Relaxed surfaces of SrBaCaWO6 (Pc)

Miller indices refer to the conventional cell with roughly a = 5.9 Å, b = 5.9 Å, c = 10.2 Å, beta = 125.3°. A slab's termination, or an adsorbate's site, needn't be the most stable one. Unless it was free, the lattice is the bulk crystal's, which may come from another functional.

A (001) slab (2 Ba, 2 Ca, 12 O, 2 Sr and 2 W atoms), relaxed in r2SCAN with the first 10 atoms held:
20
Lattice="5.8788 0 0 0 5.8983 0 0 0 22.5406" pbc="T T F"
O 2.423 1.531 10.111
Sr 5.763 1.252 10.303
Ba 2.889 4.355 10.303
O 0.24 4.541 10.494
O 4.699 2.887 12.047
O 4.361 5.679 12.158
Ca 2.862 1.511 12.371
W 5.806 4.416 12.387
O 1.157 5.897 12.647
O 1.447 3.284 12.704
O 1.805 0.171 7.646
O 1.629 2.848 8.025
Ca 5.851 4.435 8.082
O 4.29 2.69 8.198
W 2.845 1.491 8.348
O 4.259 0.122 8.676
Sr 2.936 4.761 14.198
O 5.372 4.367 14.252
Ba 5.679 1.529 14.396
O 3.229 1.197 14.586

A (001) slab (2 Ba, 2 Ca, 12 O, 2 Sr and 2 W atoms), relaxed in r2SCAN with the first 10 atoms held:
20
Lattice="5.8788 0 0 0 5.8983 0 0 0 22.5406" pbc="T T F"
O 2.423 1.531 9.015
Sr 5.763 1.252 9.207
Ba 2.889 4.355 9.207
O 0.24 4.541 9.399
O 4.699 2.887 10.951
O 4.361 5.679 11.062
Ca 2.862 1.511 11.276
W 5.806 4.416 11.291
O 1.447 3.284 11.608
O 1.157 5.897 11.551
O 1.879 2.679 6.503
O 1.682 0.01 7.03
Ca 0.006 4.309 6.976
O 4.303 0.082 7.314
W 2.897 1.394 7.277
O 4.365 2.661 7.563
Sr 2.93 4.759 13.102
O 5.371 4.363 13.157
Ba 5.671 1.546 13.299
O 3.232 1.181 13.492

A (001) slab (2 Ba, 2 Ca, 12 O, 2 Sr and 2 W atoms), relaxed in r2SCAN with the first 6 atoms held:
20
Lattice="5.8788 0 0 0 5.8983 0 0 0 22.5406" pbc="T T F"
O 1.879 2.679 6.526
Ca 0.006 4.309 6.999
O 1.682 0.01 7.053
O 4.303 0.082 7.337
W 2.897 1.394 7.3
O 4.365 2.661 7.586
Sr 5.786 1.223 9.138
O 2.434 1.557 9.059
Ba 2.967 4.336 9.078
O 0.261 4.443 9.301
O 4.808 2.815 11.004
O 4.352 5.583 10.99
W 0.023 4.399 11.221
Ca 2.915 1.517 11.33
O 1.122 0.077 11.393
O 1.587 3.353 11.501
Sr 3.055 4.722 13.032
O 5.516 4.384 13.103
Ba 5.745 1.519 13.262
O 3.283 1.14 13.494

A (001) slab with CO added as an adsorbate (2 Ba, 1 C, 2 Ca, 13 O, 2 Sr and 2 W atoms), relaxed in r2SCAN with the first 6 atoms held:
22
Lattice="5.8788 0 0 0 5.8983 0 0 0 22.5406" pbc="T T F"
O 3.232 1.181 6.526
Ba 5.671 1.546 6.719
O 5.371 4.363 6.861
Sr 2.93 4.759 6.915
O 1.447 3.284 8.409
O 1.157 5.897 8.466
Ca 2.856 1.566 8.626
W 5.819 4.456 8.73
O 4.325 5.655 8.925
O 4.73 2.873 9.105
O 0.229 4.581 10.655
O 2.413 1.217 10.852
Sr 5.726 1.409 10.907
Ba 2.913 4.358 10.864
O 4.249 0.136 12.534
W 2.785 1.404 12.624
O 4.152 2.717 12.745
O 1.493 2.755 12.792
Ca 5.843 4.44 12.997
O 1.753 0.171 13.463
C 5.685 2.868 15.241
O 5.613 1.93 15.86

A (001) slab with CO added as an adsorbate (2 Ba, 1 C, 2 Ca, 13 O, 2 Sr and 2 W atoms), relaxed in r2SCAN with the first 6 atoms held:
22
Lattice="5.8788 0 0 0 5.8983 0 0 0 22.5406" pbc="T T F"
O 1.879 2.679 6.526
Ca 0.006 4.309 6.999
O 1.682 0.01 7.053
O 4.303 0.082 7.337
W 2.897 1.394 7.3
O 4.365 2.661 7.586
Sr 5.784 1.223 9.137
O 2.44 1.545 9.065
Ba 2.958 4.339 9.087
O 0.245 4.485 9.292
O 4.714 2.853 10.948
O 4.39 5.655 11.013
W 5.874 4.368 11.229
Ca 2.926 1.451 11.287
O 1.239 5.838 11.411
O 1.468 3.149 11.455
Sr 2.972 4.454 13.032
O 5.503 4.409 13.06
Ba 5.825 1.481 13.312
O 2.96 0.749 13.896
C 3.021 2.048 13.999
O 2.045 2.643 14.561

A (001) slab with CO added as an adsorbate (2 Ba, 1 C, 2 Ca, 13 O, 2 Sr and 2 W atoms), relaxed in r2SCAN with the first 6 atoms held:
22
Lattice="5.8788 0 0 0 5.8983 0 0 0 22.5406" pbc="T T F"
O 3.232 1.181 6.526
Ba 5.671 1.546 6.719
O 5.371 4.363 6.861
Sr 2.93 4.759 6.915
O 1.447 3.284 8.409
O 1.157 5.897 8.466
Ca 2.853 1.543 8.629
W 5.827 4.407 8.733
O 4.708 2.858 9.024
O 4.339 5.648 8.987
O 0.224 4.494 10.655
Sr 5.703 1.231 10.854
O 2.366 1.576 10.858
Ba 2.907 4.363 10.872
O 4.303 2.662 12.449
W 2.796 1.439 12.613
O 4.162 0.098 12.653
O 1.527 0.127 12.927
Ca 5.828 4.328 13.042
O 1.8 2.783 13.345
C 5.613 2.592 15.183
O 5.64 1.582 15.68

A (001) slab with H2O added as an adsorbate (2 Ba, 2 Ca, 2 H, 13 O, 2 Sr and 2 W atoms), relaxed in r2SCAN with the first 6 atoms held:
23
Lattice="5.8788 0 0 0 5.8983 0 0 0 22.5406" pbc="T T F"
O 1.879 2.679 6.526
Ca 0.006 4.309 6.999
O 1.682 0.01 7.053
O 4.303 0.082 7.337
W 2.897 1.394 7.3
O 4.365 2.661 7.586
Sr 5.786 1.223 9.115
O 2.432 1.541 9.061
Ba 2.965 4.345 9.108
O 0.276 4.505 9.305
O 4.685 2.873 10.854
O 4.479 5.69 11.046
W 5.871 4.313 11.232
Ca 2.95 1.431 11.285
O 1.409 3.042 11.472
O 1.361 5.688 11.506
Sr 2.938 4.326 13.095
O 5.436 4.316 13.06
Ba 0.065 1.29 13.301
O 3.31 1.865 13.54
H 2.901 1.26 14.199
O 1.924 5.826 14.753
H 1.836 5.65 15.692

A (001) slab with H2O added as an adsorbate (2 Ba, 2 Ca, 2 H, 13 O, 2 Sr and 2 W atoms), relaxed in r2SCAN with the first 6 atoms held:
23
Lattice="5.8788 0 0 0 5.8983 0 0 0 22.5406" pbc="T T F"
O 3.232 1.181 6.526
Ba 5.671 1.546 6.719
O 5.371 4.363 6.861
Sr 2.93 4.759 6.915
O 1.447 3.284 8.409
O 1.157 5.897 8.466
Ca 2.85 1.568 8.619
W 5.814 4.419 8.73
O 4.752 2.834 9.045
O 4.311 5.642 8.958
O 0.211 4.526 10.646
Sr 5.734 1.251 10.836
O 2.392 1.607 10.871
Ba 2.891 4.372 10.864
O 4.323 2.649 12.445
O 4.212 0.093 12.619
W 2.842 1.434 12.619
O 1.633 0.045 12.859
Ca 5.776 4.387 13.114
O 1.777 2.714 13.379
H 1.308 3.447 14.884
O 0.656 3.996 15.388
H 1.175 4.662 15.845

A (001) slab with H2O added as an adsorbate (2 Ba, 2 Ca, 2 H, 13 O, 2 Sr and 2 W atoms), relaxed in r2SCAN with the first 6 atoms held:
23
Lattice="5.8788 0 0 0 5.8983 0 0 0 22.5406" pbc="T T F"
O 1.879 2.679 6.526
Ca 0.006 4.309 6.999
O 1.682 0.01 7.053
O 4.303 0.082 7.337
W 2.897 1.394 7.3
O 4.365 2.661 7.586
Sr 5.781 1.233 9.13
O 2.435 1.555 9.06
Ba 2.964 4.336 9.089
O 0.29 4.459 9.289
O 4.8 2.83 10.91
O 4.377 5.606 10.974
W 5.874 4.394 11.176
O 1.153 0.009 11.429
Ca 2.923 1.531 11.368
O 1.508 3.298 11.552
O 5.401 4.367 13.11
Sr 2.979 4.73 13.149
Ba 5.788 1.506 13.314
O 3.353 1.183 13.479
H 0.355 4.279 14.123
O 1.171 4.12 14.857
H 0.87 4.374 15.731

A (001) slab with H2O added as an adsorbate (2 Ba, 2 Ca, 2 H, 13 O, 2 Sr and 2 W atoms), relaxed in r2SCAN with the first 6 atoms held:
23
Lattice="5.8788 0 0 0 5.8983 0 0 0 22.5406" pbc="T T F"
O 1.879 2.679 6.526
Ca 0.006 4.309 6.999
O 1.682 0.01 7.053
O 4.303 0.082 7.337
W 2.897 1.394 7.3
O 4.365 2.661 7.586
Sr 5.794 1.317 9.121
O 2.441 1.535 9.064
Ba 2.978 4.357 9.103
O 0.311 4.29 9.305
O 4.68 5.808 10.911
O 4.457 3.016 10.951
W 5.871 4.264 11.223
Ca 2.956 1.336 11.282
O 1.238 2.85 11.533
O 1.485 5.512 11.513
O 5.391 4.409 13.042
Sr 2.937 4.147 13.109
Ba 0.086 1.117 13.341
O 3.316 1.718 13.551
H 2.916 1.09 14.195
O 1.955 5.657 14.781
H 1.929 5.541 15.732

A (001) slab (2 Ba, 2 Ca, 12 O, 2 Sr and 2 W atoms), relaxed in r2SCAN with the first 6 atoms held:
20
Lattice="5.8788 0 0 0 5.8983 0 0 0 22.5406" pbc="T T F"
O 1.879 2.679 6.526
Ca 0.006 4.309 6.999
O 1.682 0.01 7.053
O 4.303 0.082 7.337
W 2.897 1.394 7.3
O 4.365 2.661 7.586
Sr 5.795 1.362 9.132
O 2.452 1.524 9.065
Ba 2.976 4.353 9.09
O 0.276 4.263 9.302
O 4.372 3.086 11.023
O 4.745 5.836 10.971
W 0.018 4.264 11.221
Ca 2.911 1.284 11.337
O 1.14 2.738 11.43
O 1.554 5.38 11.485
Sr 3.051 3.991 13.026
O 5.513 4.356 13.103
Ba 5.732 1.255 13.265
O 3.286 1.669 13.502
